Relaxed structures from a DFT study of a vacancy of Ge next to interstitial H in GeO2 (P42/mnm)

They can include metastable forms and reference structures, such as a clean host or a free molecule. Learned potentials proposed many of the starting structures, and made any amorphous part.

A periodic cell (Ge47HO96, charge -2, net moment 1 μB), relaxed in HSE06:
144
Lattice="0 8.8155 8.5845 8.8155 0 -8.5845 0 8.8155 -8.5845" pbc="T T T"
O 7.449 7.448 -14.345
Ge 8.796 8.796 -14.318
O 7.949 9.652 -12.885
Ge 6.612 11.01 -12.874
Ge 8.812 4.407 -11.451
O 7.462 7.462 -11.454
Ge 4.407 8.812 -11.451
O 7.463 11.843 -11.451
Ge 8.813 8.813 -11.449
O 5.749 10.154 -11.447
Ge 8.812 13.242 -11.399
O 7.96 5.264 -10.014
Ge 6.611 6.612 -10.016
O 5.264 7.96 -10.015
O 3.554 9.667 -10.015
O 7.955 9.661 -10.018
Ge 6.604 11.028 -10.015
O 5.242 12.348 -10.025
O 8.021 14.019 -10.014
O 7.471 3.071 -8.58
Ge 4.41 4.409 -8.581
O 5.76 5.761 -8.58
O 3.072 7.472 -8.581
O 7.463 7.463 -8.58
Ge 4.409 8.817 -8.578
O 1.356 10.172 -8.573
O 5.753 10.15 -8.586
O 7.451 11.847 -8.576
Ge 8.794 13.232 -8.62
Ge 4.466 13.279 -8.57
O 7.504 16.318 -8.552
O 5.709 14.522 -8.505
O 7.972 0.868 -7.153
Ge 6.613 2.208 -7.155
Ge 2.208 6.614 -7.155
O 0.87 7.973 -7.153
O 7.96 9.67 -7.158
Ge 6.598 11.014 -7.151
O 7.974 14.076 -7.16
Ge 6.553 15.366 -7.23
O 5.275 3.571 -7.144
O 3.57 5.275 -7.145
O 7.961 5.261 -7.142
Ge 6.61 6.611 -7.133
O 5.261 7.961 -7.143
O 3.557 9.668 -7.14
Ge 2.216 11.033 -7.148
O 5.223 12.312 -7.125
O 5.758 1.355 -5.725
O 3.067 3.064 -5.72
O 7.463 3.057 -5.716
Ge 4.436 4.438 -5.713
Ge 8.807 4.41 -5.698
O 1.353 5.76 -5.726
O 5.779 5.78 -5.697
O 3.057 7.463 -5.717
O 7.483 7.484 -5.732
Ge 4.409 8.808 -5.7
O 5.768 10.146 -5.71
O 1.346 10.162 -5.721
O 3.049 11.866 -5.704
O 7.455 11.883 -5.731
Ge 4.404 13.219 -5.717
Ge 8.814 13.225 -5.745
O 5.745 14.559 -5.711
O 5.257 3.545 -4.286
O 3.536 5.253 -4.289
O 7.94 5.251 -4.267
Ge 2.194 6.61 -4.29
O 0.836 7.949 -4.301
O 5.25 7.942 -4.268
O 3.56 9.661 -4.275
O 8 9.724 -4.321
Ge 2.194 11.011 -4.287
Ge 6.623 11.024 -4.293
O 0.845 12.376 -4.274
O 5.262 12.368 -4.288
O 3.553 14.078 -4.288
O 7.965 14.078 -4.301
Ge 6.611 15.426 -4.318
O 5.263 16.78 -4.302
Ge 6.695 6.698 -4.219
O 3.042 3.043 -2.868
Ge 4.358 4.363 -2.854
O 1.338 5.749 -2.862
O 5.732 5.7 -2.905
O 3.026 7.463 -2.869
O 7.525 7.527 -2.91
Ge 8.78 8.78 -2.879
O 1.338 10.152 -2.876
O 5.772 10.189 -2.868
O 3.06 11.875 -2.874
O 7.469 11.889 -2.86
Ge 4.405 13.22 -2.86
O 1.375 14.587 -2.868
O 5.76 14.576 -2.866
O 3.074 16.285 -2.86
Ge 4.425 8.813 -2.817
Ge 2.199 2.199 -1.423
O 0.851 3.554 -1.43
O 3.539 5.249 -1.442
Ge 2.211 6.606 -1.432
O 0.845 7.955 -1.433
O 5.2 8.011 -1.437
O 3.506 9.718 -1.428
O 7.987 9.699 -1.426
Ge 2.204 11.018 -1.43
Ge 6.621 11.01 -1.429
O 0.904 12.319 -1.428
O 5.268 12.376 -1.428
O 3.561 14.083 -1.428
Ge 2.195 15.437 -1.428
O 0.883 16.802 -1.426
H 7.222 7.192 -0.854
Ge 0.016 0.016 -0.006
O 3.059 3.061 -0.002
Ge 0.001 4.409 0.007
O 1.336 5.752 -0.002
O 3.032 7.451 0.008
Ge 0.004 8.819 -0.001
Ge 4.42 8.788 -0.038
O 1.348 10.162 0.012
O 5.761 10.192 0.006
O 3.072 11.886 0.013
O 1.38 14.577 0.007
O 0.851 3.558 1.445
Ge 2.199 6.597 1.433
O 0.854 7.959 1.426
O 5.262 7.972 1.424
O 3.559 9.667 1.415
Ge 2.218 11.031 1.425
O 0.854 12.372 1.416
O 3.497 5.223 1.459
Ge 4.41 8.813 2.839
O 1.359 10.174 2.843
O 1.33 5.768 2.875
O 3.068 7.454 2.853
Ge 0.01 8.825 2.854
Ge 2.209 6.623 4.292
O 0.908 7.999 4.264
O 3.554 9.666 4.281
Ge 2.191 11.007 4.283
O 0.851 12.369 4.281
O 1.349 10.165 5.722

A periodic cell (Ge47HO96, charge -3), relaxed in HSE06:
144
Lattice="0 8.8155 8.5845 8.8155 0 -8.5845 0 8.8155 -8.5845" pbc="T T T"
O 7.449 7.449 -14.347
Ge 8.797 8.797 -14.318
O 7.947 9.652 -12.887
O 7.461 7.46 -11.451
Ge 4.41 8.816 -11.451
O 7.459 11.841 -11.455
Ge 8.813 8.813 -11.449
O 5.756 10.145 -11.447
Ge 8.793 13.245 -11.405
O 7.957 5.265 -10.013
Ge 6.609 6.609 -10.006
O 5.265 7.957 -10.013
O 3.561 9.666 -10.015
O 7.952 9.66 -10.016
Ge 6.594 11.038 -10.016
O 5.236 12.335 -10.015
O 8.034 14.022 -10.005
O 7.473 3.073 -8.583
Ge 4.408 4.408 -8.581
O 5.76 5.76 -8.571
O 3.073 7.473 -8.583
O 7.46 7.46 -8.571
Ge 4.412 8.816 -8.576
Ge 8.813 8.813 -8.584
O 5.755 10.147 -8.584
O 7.456 11.843 -8.575
O 3.062 11.877 -8.583
Ge 8.798 13.23 -8.622
Ge 4.464 13.279 -8.582
O 7.506 16.321 -8.558
O 5.708 14.522 -8.503
O 7.976 0.87 -7.158
Ge 6.614 2.21 -7.157
O 5.268 3.56 -7.153
O 3.56 5.268 -7.153
Ge 2.21 6.614 -7.157
O 0.871 7.976 -7.158
O 7.954 9.663 -7.153
Ge 2.215 11.031 -7.155
Ge 6.598 11.016 -7.152
O 7.972 14.076 -7.162
Ge 6.554 15.369 -7.237
O 7.965 5.258 -7.14
Ge 6.611 6.611 -7.102
O 5.258 7.965 -7.14
O 3.557 9.669 -7.141
O 5.226 12.315 -7.128
O 5.768 1.338 -5.735
O 3.056 3.056 -5.734
O 7.466 3.052 -5.722
Ge 4.428 4.428 -5.716
Ge 8.814 4.41 -5.696
O 1.338 5.768 -5.735
O 5.76 5.76 -5.707
O 3.052 7.466 -5.722
O 7.464 7.464 -5.697
Ge 4.41 8.814 -5.696
Ge 8.8 8.8 -5.722
O 1.346 10.161 -5.727
O 5.765 10.16 -5.714
O 3.051 11.866 -5.71
O 7.456 11.886 -5.73
Ge 4.404 13.22 -5.723
Ge 8.812 13.228 -5.746
O 5.746 14.561 -5.712
Ge 2.207 2.207 -4.292
Ge 6.597 2.203 -4.295
O 5.229 3.497 -4.319
O 3.497 5.229 -4.319
O 7.98 5.248 -4.281
Ge 2.203 6.597 -4.295
O 0.837 7.947 -4.302
O 5.248 7.98 -4.281
O 3.549 9.67 -4.275
O 7.997 9.727 -4.318
Ge 2.195 11.01 -4.288
Ge 6.623 11.023 -4.292
O 0.854 12.364 -4.275
O 5.264 12.37 -4.29
O 3.555 14.079 -4.29
O 7.961 14.08 -4.301
Ge 6.611 15.426 -4.316
O 5.265 16.776 -4.301
Ge 6.617 6.617 -4.12
O 3.064 3.064 -2.872
Ge 0 4.41 -2.867
Ge 4.473 4.473 -2.868
O 5.707 5.706 -2.937
O 1.329 5.756 -2.863
O 3.025 7.459 -2.87
O 7.528 7.527 -2.901
Ge 8.773 8.773 -2.881
O 1.336 10.151 -2.876
O 5.769 10.197 -2.867
O 3.062 11.877 -2.873
O 7.469 11.894 -2.86
Ge 4.404 13.219 -2.861
O 1.381 14.584 -2.867
O 5.759 14.575 -2.863
O 3.078 16.285 -2.86
Ge 4.429 8.794 -2.821
Ge 2.223 2.223 -1.443
O 0.851 3.561 -1.43
O 3.519 5.236 -1.43
Ge 2.222 6.594 -1.432
O 0.845 7.952 -1.432
O 5.205 8.034 -1.421
O 3.498 9.718 -1.432
O 7.989 9.704 -1.427
Ge 2.201 11.017 -1.43
Ge 6.621 11.01 -1.431
O 0.902 12.314 -1.432
O 5.268 12.377 -1.429
O 3.562 14.083 -1.429
Ge 2.194 15.437 -1.431
O 0.888 16.804 -1.427
H 7.212 7.209 -0.864
Ge 0.023 0.023 -0.01
O 1.363 1.363 -0.001
Ge 0.001 4.412 0.009
O 1.331 5.755 0.001
O 3.027 7.456 0.01
Ge 4.414 8.798 -0.038
O 1.341 10.156 0.015
O 5.762 10.198 0.006
O 3.065 11.881 0.014
O 1.383 14.578 0.006
O 0.853 3.557 1.443
Ge 2.201 6.598 1.433
O 0.848 7.954 1.431
O 5.261 7.972 1.422
O 3.557 9.665 1.414
Ge 2.204 11.019 1.431
O 0.849 12.372 1.414
O 3.5 5.226 1.457
Ge 4.413 8.811 2.838
O 1.344 5.765 2.871
O 3.071 7.456 2.854
O 1.353 10.168 2.852
Ge 2.207 6.623 4.292
O 0.912 7.997 4.266
O 3.561 9.663 4.279
O 0.848 12.377 4.279
O 1.354 10.169 5.721

A periodic cell (Ge47HO96, charge -2, net moment 1 μB), relaxed in DD-r2SCAN (24.9% exact exchange):
144
Lattice="0 8.7384 8.5328 8.7384 0 -8.5328 0 8.7384 -8.5328" pbc="T T T"
O 7.388 7.388 -14.259
Ge 8.72 8.721 -14.233
O 7.877 9.574 -12.808
Ge 6.556 10.918 -12.795
Ge 8.734 4.37 -11.382
O 7.4 7.402 -11.387
Ge 4.369 8.737 -11.384
Ge 8.735 8.738 -11.381
O 5.698 10.065 -11.38
O 7.4 11.748 -11.38
Ge 8.73 13.135 -11.328
O 7.887 5.222 -9.954
Ge 6.554 6.556 -9.958
O 5.221 7.891 -9.956
O 3.521 9.588 -9.956
O 7.883 9.582 -9.958
Ge 6.546 10.936 -9.954
O 5.189 12.23 -9.964
O 7.956 13.909 -9.947
Ge 8.719 13.12 -8.567
O 7.407 3.048 -8.529
Ge 4.372 4.373 -8.53
O 5.708 5.71 -8.529
O 3.048 7.412 -8.53
O 7.4 7.403 -8.529
Ge 4.371 8.742 -8.527
O 1.342 10.083 -8.521
O 5.702 10.059 -8.534
O 7.389 11.749 -8.525
Ge 4.422 13.156 -8.52
O 5.656 14.389 -8.453
O 7.44 16.176 -8.505
Ge 6.499 15.233 -7.19
O 7.897 0.863 -7.111
Ge 6.554 2.19 -7.112
O 5.232 3.539 -7.101
O 3.537 5.233 -7.102
O 7.889 5.22 -7.1
Ge 2.19 6.559 -7.113
Ge 6.552 6.555 -7.091
O 0.865 7.903 -7.111
O 5.217 7.891 -7.101
O 3.523 9.589 -7.099
O 7.89 9.59 -7.115
Ge 2.196 10.938 -7.104
Ge 6.542 10.92 -7.109
O 5.179 12.201 -7.082
O 7.903 13.957 -7.115
O 5.704 1.345 -5.689
O 3.046 3.039 -5.686
O 7.4 3.034 -5.683
Ge 4.394 4.402 -5.679
Ge 8.731 4.373 -5.663
O 1.338 5.709 -5.693
O 5.724 5.73 -5.664
O 3.033 7.402 -5.684
O 7.42 7.424 -5.7
Ge 4.37 8.734 -5.667
O 1.33 10.073 -5.687
O 5.716 10.057 -5.677
O 3.024 11.767 -5.67
O 7.393 11.784 -5.697
Ge 4.366 13.105 -5.685
O 5.693 14.431 -5.679
O 5.218 3.524 -4.255
O 3.496 5.206 -4.264
Ge 2.174 6.554 -4.266
O 0.831 7.879 -4.276
O 3.526 9.582 -4.251
O 7.928 9.644 -4.296
Ge 2.174 10.918 -4.26
Ge 6.565 10.929 -4.268
O 5.219 12.259 -4.263
O 3.52 13.959 -4.263
O 7.893 13.959 -4.276
Ge 6.554 15.293 -4.294
O 5.22 16.633 -4.278
O 7.869 5.212 -4.245
Ge 6.636 6.647 -4.197
O 5.207 7.874 -4.248
O 0.839 12.268 -4.247
O 3.014 3.019 -2.851
O 5.709 5.613 -2.906
O 3.002 7.403 -2.854
O 7.461 7.467 -2.897
Ge 8.707 8.71 -2.861
O 1.325 10.062 -2.858
O 5.719 10.098 -2.852
O 3.038 11.775 -2.856
O 5.708 14.447 -2.85
O 1.361 14.459 -2.852
Ge 4.311 4.327 -2.834
O 1.323 5.699 -2.845
Ge 4.388 8.734 -2.803
O 7.406 11.789 -2.844
Ge 4.368 13.107 -2.844
O 3.05 16.146 -2.843
Ge 2.178 2.18 -1.415
O 0.845 3.521 -1.422
O 3.509 5.212 -1.436
Ge 2.192 6.553 -1.424
O 0.84 7.885 -1.425
O 5.158 7.928 -1.435
O 3.479 9.632 -1.421
O 7.916 9.619 -1.417
Ge 2.187 10.923 -1.422
Ge 6.562 10.915 -1.421
O 0.897 12.212 -1.42
O 5.226 12.267 -1.421
O 3.529 13.965 -1.421
Ge 2.177 15.301 -1.421
O 0.878 16.653 -1.418
H 7.182 7.102 -0.852
Ge 0.016 0.017 -0.007
O 3.033 3.041 -0.003
Ge 0 4.372 0.007
O 1.323 5.701 -0.004
O 3.009 7.391 0.007
Ge 0.003 8.744 -0.002
Ge 4.388 8.705 -0.042
O 1.335 10.071 0.01
O 5.708 10.099 0.004
O 3.049 11.785 0.011
O 1.369 14.447 0.008
O 0.846 3.526 1.436
O 3.465 5.181 1.449
Ge 2.18 6.541 1.423
O 0.85 7.889 1.417
O 5.222 7.901 1.415
O 3.528 9.585 1.403
Ge 2.202 10.934 1.414
O 0.852 12.262 1.408
O 3.044 7.394 2.835
Ge 4.372 8.738 2.82
Ge 0.012 8.751 2.836
O 1.347 10.083 2.824
Ge -0.001 13.111 2.822
O 1.317 5.717 2.856
O 0.903 7.928 4.238
Ge 2.191 6.566 4.265
O 3.52 9.586 4.255
Ge 2.172 10.911 4.255
O 0.847 12.26 4.255
O 1.334 10.073 5.687

A periodic cell (Ge47HO96, charge -3), relaxed in DD-r2SCAN (24.9% exact exchange):
144
Lattice="0 8.7384 8.5328 8.7384 0 -8.5328 0 8.7384 -8.5328" pbc="T T T"
O 7.389 7.389 -14.262
Ge 8.722 8.723 -14.233
O 7.877 9.573 -12.81
O 7.399 7.4 -11.383
Ge 4.373 8.74 -11.383
Ge 8.736 8.737 -11.381
O 5.706 10.055 -11.38
O 7.398 11.742 -11.387
Ge 8.713 13.135 -11.337
O 7.886 5.223 -9.954
O 5.222 7.887 -9.954
O 3.528 9.586 -9.956
O 7.881 9.58 -9.957
Ge 6.54 10.943 -9.957
O 5.193 12.223 -9.956
Ge 6.553 6.553 -9.947
O 7.959 13.907 -9.946
Ge 8.719 13.12 -8.572
O 7.41 3.05 -8.533
Ge 4.371 4.372 -8.53
O 5.709 5.709 -8.521
O 3.05 7.411 -8.533
O 7.399 7.399 -8.52
Ge 4.375 8.741 -8.525
Ge 8.737 8.738 -8.533
O 5.705 10.057 -8.533
O 7.395 11.744 -8.524
O 7.442 16.181 -8.511
O 5.654 14.393 -8.45
Ge 6.499 15.238 -7.197
O 7.905 0.866 -7.117
Ge 6.557 2.192 -7.115
O 5.226 3.528 -7.111
O 3.527 5.226 -7.111
O 7.893 5.216 -7.099
Ge 2.191 6.558 -7.115
Ge 6.554 6.555 -7.059
O 0.866 7.905 -7.117
O 5.216 7.894 -7.099
O 3.524 9.589 -7.1
O 7.884 9.584 -7.111
Ge 2.197 10.936 -7.112
Ge 6.543 10.921 -7.11
O 5.183 12.206 -7.086
O 7.901 13.959 -7.119
O 5.716 1.326 -5.701
O 3.033 3.034 -5.702
O 7.405 3.029 -5.689
Ge 4.389 4.389 -5.681
O 1.325 5.717 -5.701
O 5.708 5.709 -5.673
O 3.029 7.405 -5.689
O 7.403 7.404 -5.665
Ge 4.373 8.738 -5.662
Ge 8.725 8.726 -5.688
O 1.332 10.071 -5.693
O 5.713 10.07 -5.681
O 3.028 11.766 -5.676
O 7.394 11.787 -5.697
Ge 4.367 13.106 -5.691
Ge 8.736 13.114 -5.713
O 5.695 14.434 -5.68
Ge 2.189 2.189 -4.269
Ge 6.542 2.185 -4.27
O 5.186 3.464 -4.294
O 3.464 5.187 -4.294
O 7.907 5.208 -4.258
Ge 2.185 6.543 -4.27
O 0.834 7.878 -4.277
O 5.207 7.908 -4.258
O 7.927 9.648 -4.293
Ge 2.177 10.916 -4.262
Ge 6.566 10.928 -4.268
O 5.221 12.262 -4.266
O 3.523 13.96 -4.266
O 7.89 13.961 -4.277
Ge 6.554 15.293 -4.293
O 5.223 16.629 -4.277
O 3.517 9.589 -4.25
O 0.85 12.256 -4.25
Ge 6.56 6.561 -4.095
O 3.041 3.041 -2.856
Ge 0.001 4.373 -2.851
Ge 4.429 4.429 -2.85
O 5.653 5.653 -2.924
O 3.003 7.399 -2.854
O 7.467 7.468 -2.89
Ge 8.703 8.704 -2.864
O 1.323 10.062 -2.859
O 5.716 10.106 -2.851
O 3.039 11.778 -2.856
O 1.367 14.455 -2.851
O 1.316 5.706 -2.847
Ge 4.396 8.714 -2.805
O 7.407 11.794 -2.844
Ge 4.367 13.106 -2.846
O 5.708 14.447 -2.847
O 3.055 16.146 -2.844
Ge 2.205 2.205 -1.435
O 0.848 3.529 -1.423
O 3.485 5.193 -1.423
Ge 2.204 6.541 -1.424
O 0.841 7.882 -1.424
O 5.168 7.96 -1.414
O 3.47 9.633 -1.425
O 7.919 9.624 -1.419
Ge 2.184 10.923 -1.423
Ge 6.563 10.915 -1.423
O 0.894 12.209 -1.425
O 5.226 12.269 -1.422
O 3.53 13.965 -1.422
Ge 2.176 15.302 -1.423
O 0.885 16.657 -1.419
H 7.145 7.145 -0.863
Ge 0.024 0.024 -0.012
O 1.35 1.351 -0.001
O 3.039 3.039 0.001
Ge 0.002 4.375 0.007
Ge 4.421 4.421 -0.001
O 1.318 5.705 0
O 3.005 7.396 0.008
Ge 4.381 8.72 -0.039
O 1.328 10.067 0.012
O 5.71 10.108 0.005
O 3.042 11.781 0.011
O 1.369 14.449 0.005
O 0.85 3.525 1.433
O 3.467 5.184 1.447
Ge 2.183 6.543 1.423
O 0.845 7.884 1.422
O 5.22 7.901 1.413
O 3.524 9.585 1.404
Ge 2.186 10.925 1.419
O 0.846 12.263 1.404
O 3.048 7.395 2.835
Ge 4.375 8.737 2.82
O 1.34 10.079 2.833
Ge -0.001 4.373 2.87
O 1.331 5.714 2.852
O 0.909 7.928 4.24
Ge 2.189 6.566 4.265
O 3.528 9.584 4.252
O 0.845 12.267 4.252
O 1.341 10.08 5.686

A periodic cell (Ge47HO96, charge -2, net moment 1 μB), relaxed in r2SCAN:
144
Lattice="0 8.8232 8.6103 8.8232 0 -8.6103 0 8.8232 -8.6103" pbc="T T T"
O 7.459 7.459 -14.39
Ge 8.807 8.807 -14.362
O 7.956 9.664 -12.925
O 7.47 7.47 -11.487
Ge 4.414 8.823 -11.486
Ge 8.821 8.821 -11.484
O 5.759 10.161 -11.483
O 7.473 11.857 -11.486
Ge 8.811 13.25 -11.442
O 5.252 12.358 -10.05
O 7.966 5.271 -10.045
Ge 6.617 6.617 -10.041
O 5.271 7.966 -10.045
O 3.561 9.679 -10.046
O 7.96 9.671 -10.047
Ge 6.609 11.039 -10.047
O 8.019 14.051 -10.044
O 7.479 3.074 -8.609
Ge 4.414 4.414 -8.608
O 5.765 5.765 -8.601
O 3.074 7.48 -8.609
O 7.47 7.47 -8.601
Ge 4.415 8.825 -8.604
O 5.759 10.161 -8.611
O 7.465 11.862 -8.605
Ge 8.803 13.243 -8.645
Ge 4.462 13.285 -8.604
O 5.72 14.543 -8.55
O 7.512 16.335 -8.584
Ge 6.564 15.388 -7.253
O 7.981 0.873 -7.179
Ge 6.621 2.21 -7.179
O 5.277 3.565 -7.173
O 3.565 5.277 -7.173
O 7.97 5.266 -7.164
Ge 2.21 6.621 -7.179
O 0.873 7.982 -7.179
O 5.266 7.97 -7.164
O 3.56 9.68 -7.165
O 7.963 9.677 -7.176
Ge 2.218 11.042 -7.174
Ge 6.607 11.026 -7.173
O 5.237 12.332 -7.152
O 7.975 14.091 -7.186
Ge 6.618 6.618 -7.138
Ge 8.821 13.238 -5.761
O 5.768 1.347 -5.749
O 3.067 3.067 -5.745
O 7.474 3.059 -5.738
Ge 4.434 4.434 -5.736
Ge 8.82 4.413 -5.719
O 1.346 5.768 -5.749
O 5.772 5.772 -5.718
O 3.059 7.474 -5.738
O 7.478 7.478 -5.723
Ge 4.413 8.82 -5.719
Ge 8.819 8.819 -5.742
O 1.347 10.171 -5.742
O 5.769 10.163 -5.73
O 3.057 11.88 -5.727
O 7.465 11.895 -5.748
Ge 4.41 13.233 -5.738
O 5.751 14.574 -5.732
Ge 6.614 2.2 -4.307
O 5.255 3.527 -4.317
O 3.526 5.254 -4.317
O 7.967 5.258 -4.287
Ge 2.2 6.614 -4.307
O 0.841 7.956 -4.315
O 5.258 7.967 -4.287
O 3.558 9.676 -4.29
O 8.001 9.73 -4.328
Ge 2.199 11.022 -4.302
Ge 6.627 11.034 -4.306
O 0.852 12.381 -4.29
O 5.269 12.379 -4.303
O 3.556 14.093 -4.303
O 7.969 14.094 -4.315
Ge 6.618 15.441 -4.33
O 5.27 16.793 -4.315
Ge 6.648 6.649 -4.18
O 3.067 3.067 -2.879
Ge -0.001 4.414 -2.876
Ge 4.433 4.434 -2.872
O 5.725 5.724 -2.91
O 1.337 5.759 -2.873
O 3.033 7.473 -2.876
O 7.528 7.528 -2.901
Ge 8.792 8.793 -2.887
O 1.339 10.162 -2.883
O 5.771 10.196 -2.874
O 3.065 11.888 -2.881
O 7.476 11.902 -2.87
Ge 4.41 13.233 -2.87
O 1.373 14.595 -2.874
O 5.764 14.588 -2.874
O 3.078 16.3 -2.87
Ge 4.427 8.812 -2.833
Ge 2.219 2.219 -1.441
O 0.855 3.561 -1.436
O 3.534 5.252 -1.44
Ge 2.215 6.609 -1.437
O 0.848 7.961 -1.437
O 5.228 8.019 -1.435
O 3.512 9.721 -1.435
O 7.994 9.71 -1.433
Ge 2.206 11.029 -1.435
Ge 6.627 11.023 -1.436
O 0.898 12.335 -1.435
O 5.274 12.386 -1.434
O 3.563 14.097 -1.434
Ge 2.2 15.45 -1.436
O 0.887 16.817 -1.433
H 7.216 7.213 -0.865
Ge 0.023 0.023 -0.009
O 1.363 1.364 0.002
O 3.07 3.07 -0.001
Ge 0.001 4.415 0.006
O 1.337 5.759 -0.001
O 3.039 7.465 0.005
Ge 0 8.824 0
Ge 4.42 8.803 -0.034
O 1.345 10.168 0.011
O 5.766 10.196 0.002
O 3.071 11.894 0.011
O 1.373 14.589 0.002
O 0.856 3.56 1.445
Ge 2.202 6.607 1.437
O 0.853 7.963 1.434
O 5.268 7.975 1.425
O 3.56 9.676 1.42
Ge 2.211 11.034 1.432
O 0.853 12.384 1.42
O 3.509 5.238 1.458
Ge 4.415 8.821 2.849
O 1.339 5.769 2.88
O 3.072 7.465 2.862
O 1.356 10.179 2.858
Ge 2.211 6.627 4.305
O 0.907 8.001 4.282
O 3.561 9.677 4.293
Ge 2.206 11.029 4.301
O 0.854 12.385 4.293
O 1.355 10.179 5.738

A periodic cell (Ge47HO96, charge -3), relaxed in r2SCAN:
144
Lattice="0 8.8232 8.6103 8.8232 0 -8.6103 0 8.8232 -8.6103" pbc="T T T"
O 7.458 7.458 -14.394
Ge 8.806 8.807 -14.363
O 7.954 9.664 -12.927
O 7.469 7.47 -11.487
Ge 4.415 8.825 -11.487
Ge 8.821 8.822 -11.485
O 5.762 10.154 -11.483
O 7.468 11.855 -11.49
Ge 8.8 13.26 -11.439
O 7.964 5.272 -10.044
Ge 6.616 6.616 -10.037
O 5.272 7.965 -10.044
O 3.564 9.678 -10.046
O 7.959 9.672 -10.048
Ge 6.602 11.049 -10.048
O 5.243 12.346 -10.046
O 8.034 14.042 -10.037
Ge 8.805 13.246 -8.651
O 7.481 3.079 -8.61
Ge 4.413 4.413 -8.608
O 5.765 5.766 -8.598
O 3.078 7.482 -8.61
O 7.469 7.47 -8.598
Ge 4.417 8.826 -8.603
Ge 8.822 8.823 -8.611
O 5.761 10.156 -8.611
O 7.465 11.857 -8.602
O 7.513 16.336 -8.59
O 5.716 14.54 -8.542
Ge 6.56 15.383 -7.264
O 7.983 0.874 -7.182
Ge 6.621 2.213 -7.18
O 5.275 3.563 -7.175
O 3.563 5.276 -7.175
O 7.971 5.266 -7.162
Ge 2.212 6.622 -7.18
O 0.873 7.983 -7.182
O 5.265 7.972 -7.162
O 3.56 9.68 -7.164
O 7.961 9.675 -7.176
Ge 2.218 11.042 -7.179
Ge 6.606 11.028 -7.174
O 5.233 12.328 -7.151
O 7.978 14.092 -7.187
Ge 6.618 6.618 -7.122
O 5.773 1.34 -5.754
O 3.062 3.062 -5.753
O 1.339 5.774 -5.754
Ge 8.821 13.241 -5.766
O 7.475 3.057 -5.741
Ge 4.432 4.432 -5.734
O 5.765 5.766 -5.723
O 3.057 7.476 -5.741
O 7.473 7.474 -5.713
Ge 4.415 8.823 -5.713
Ge 8.81 8.81 -5.741
O 1.346 10.17 -5.746
O 5.77 10.169 -5.732
O 3.056 11.879 -5.728
O 7.465 11.899 -5.749
Ge 4.409 13.233 -5.742
O 5.751 14.575 -5.733
Ge 2.21 2.211 -4.306
Ge 6.605 2.206 -4.309
O 5.237 3.501 -4.333
O 3.501 5.237 -4.333
O 7.985 5.257 -4.294
Ge 2.206 6.606 -4.309
O 0.84 7.955 -4.317
O 5.256 7.986 -4.294
O 3.553 9.681 -4.288
O 8.004 9.738 -4.332
Ge 2.198 11.022 -4.302
Ge 6.63 11.034 -4.307
O 0.857 12.376 -4.288
O 5.27 12.381 -4.304
O 3.558 14.094 -4.304
O 7.968 14.096 -4.316
Ge 6.618 15.442 -4.332
O 5.272 16.791 -4.316
Ge 6.624 6.624 -4.13
O 3.07 3.07 -2.882
Ge 0.001 4.416 -2.877
Ge 4.479 4.479 -2.877
O 5.716 5.716 -2.934
O 1.331 5.762 -2.873
O 3.031 7.469 -2.88
O 7.532 7.533 -2.901
Ge 8.782 8.782 -2.891
O 1.337 10.161 -2.886
O 5.774 10.205 -2.877
O 3.067 11.89 -2.883
O 7.478 11.907 -2.87
Ge 4.409 13.233 -2.872
O 1.381 14.598 -2.877
O 5.764 14.588 -2.874
O 3.083 16.301 -2.871
Ge 4.437 8.8 -2.829
Ge 2.227 2.227 -1.449
O 0.854 3.564 -1.436
O 3.522 5.243 -1.436
Ge 2.225 6.602 -1.437
O 0.848 7.959 -1.437
O 5.218 8.034 -1.427
O 3.503 9.727 -1.438
O 7.996 9.715 -1.432
Ge 2.205 11.029 -1.436
Ge 6.628 11.021 -1.436
O 0.903 12.327 -1.438
O 5.275 12.388 -1.435
O 3.565 14.098 -1.435
Ge 2.198 15.452 -1.436
O 0.892 16.82 -1.432
H 7.217 7.217 -0.873
Ge 0.024 0.024 -0.012
O 1.364 1.365 -0.002
O 3.068 3.068 0.001
Ge 0.002 4.418 0.008
Ge 4.469 4.47 0
O 1.332 5.761 0
O 3.033 7.466 0.008
Ge 4.422 8.805 -0.041
O 1.342 10.166 0.013
O 5.767 10.206 0.005
O 3.07 11.894 0.012
O 1.383 14.591 0.004
O 0.857 3.56 1.446
Ge 2.204 6.606 1.436
O 0.851 7.961 1.434
O 5.269 7.978 1.424
O 3.56 9.676 1.417
Ge 2.207 11.031 1.433
O 0.852 12.384 1.416
O 3.504 5.233 1.459
Ge 4.417 8.821 2.845
Ge 0 4.415 2.897
O 1.345 5.77 2.878
O 3.076 7.465 2.861
O 1.354 10.178 2.859
Ge 2.21 6.63 4.304
O 0.914 8.005 4.279
O 3.564 9.675 4.29
O 0.851 12.388 4.29
O 1.354 10.178 5.737
